Relaxed surfaces of Pm2Se5 (Cmcm)

Miller indices refer to the conventional cell with roughly a = 4.0 Å, b = 43.5 Å, c = 4.0 Å. A slab's termination, or an adsorbate's site, needn't be the most stable one. Unless it was free, the lattice is the bulk crystal's, which may come from another functional.

A (010) slab (4 Pm and 10 Se atoms), relaxed in RPBE:
14
Lattice="4.0279 0 0 0 4.0169 0 0 0 32.8653" pbc="T T F"
Se 3.021 0 7.474
Se 1.007 2.008 7.475
Pm 3.021 2.008 9.866
Se 1.007 0 10.84
Se 3.021 2.008 13.118
Pm 1.007 0 13.943
Se 3.021 0 16.433
Se 1.007 2.008 16.433
Pm 3.021 2.008 18.922
Se 1.007 0 19.747
Se 3.021 2.008 22.025
Pm 1.007 0 23
Se 3.021 0 25.39
Se 1.007 2.008 25.391

A (010) slab with O added as an adsorbate (1 O, 8 Pm and 20 Se atoms), relaxed in RPBE with the first 20 atoms held:
29
Lattice="4.0279 4.0169 0 -4.0279 4.0169 0 0 0 32.8653" pbc="T T F"
Se 1.007 2.008 6.225
Se -1.007 4.017 6.224
Se 3.021 4.017 6.224
Se 1.007 6.025 6.225
Pm -1.007 2.008 8.616
Pm -1.007 6.025 8.616
Se -3.021 4.017 9.59
Se 1.007 4.017 9.59
Se -1.007 2.008 11.868
Se -1.007 6.025 11.868
Pm -3.021 4.017 12.693
Pm 1.007 4.017 12.693
Se 1.007 2.008 15.183
Se -1.007 4.017 15.183
Se 3.021 4.017 15.183
Se 1.007 6.025 15.183
Pm -1.007 2.008 17.672
Pm -1.007 6.025 17.672
Se -3.021 4.017 18.497
Se 1.007 4.017 18.497
Se -1.084 2.007 20.788
Se -0.935 6.022 20.793
Pm 1.01 3.888 21.718
Pm -3.016 4.134 21.726
O 1.117 2.005 23.188
Se 1.749 5.981 23.724
Se 0.986 1.698 25.005
Se 0.752 5.662 25.899
Se 2.749 2.879 25.952

A (010) slab with CO added as an adsorbate (1 C, 1 O, 8 Pm and 20 Se atoms), relaxed in RPBE with the first 20 atoms held:
30
Lattice="4.0279 4.0169 0 -4.0279 4.0169 0 0 0 32.8653" pbc="T T F"
Se 1.007 2.008 6.225
Se -1.007 4.017 6.224
Se 3.021 4.017 6.224
Se 1.007 6.025 6.225
Pm -1.007 2.008 8.616
Pm -1.007 6.025 8.616
Se -3.021 4.017 9.59
Se 1.007 4.017 9.59
Se -1.007 2.008 11.868
Se -1.007 6.025 11.868
Pm -3.021 4.017 12.693
Pm 1.007 4.017 12.693
Se 1.007 2.008 15.183
Se -1.007 4.017 15.183
Se 3.021 4.017 15.183
Se 1.007 6.025 15.183
Pm -1.007 2.008 17.672
Pm -1.007 6.025 17.672
Se -3.021 4.017 18.497
Se 1.007 4.017 18.497
Se -1.007 2.009 20.776
Se -1.007 6.025 20.776
Pm -3.021 4.017 21.748
Pm 1.007 4.017 21.748
Se 1.007 2.009 24.155
Se -1.007 4.017 24.154
Se 3.021 4.018 24.154
Se 1.007 6.026 24.155
C -1.007 1.639 28.687
O -1.007 2.445 29.493

A (010) slab (4 Pm and 10 Se atoms), relaxed in r2SCAN+rVV10:
14
Lattice="4.0271 0 0 0 4.0133 0 0 0 32.8485" pbc="T T F"
Se 3.02 0 7.741
Se 1.007 2.007 7.742
Pm 3.02 2.007 10.088
Se 1.007 0 10.999
Se 3.02 2.007 13.224
Pm 1.007 0 14.012
Se 3.02 0 16.424
Se 1.007 2.007 16.425
Pm 3.02 2.007 18.836
Se 1.007 0 19.625
Se 3.02 2.007 21.85
Pm 1.007 0 22.76
Se 3.02 0 25.107
Se 1.007 2.007 25.108
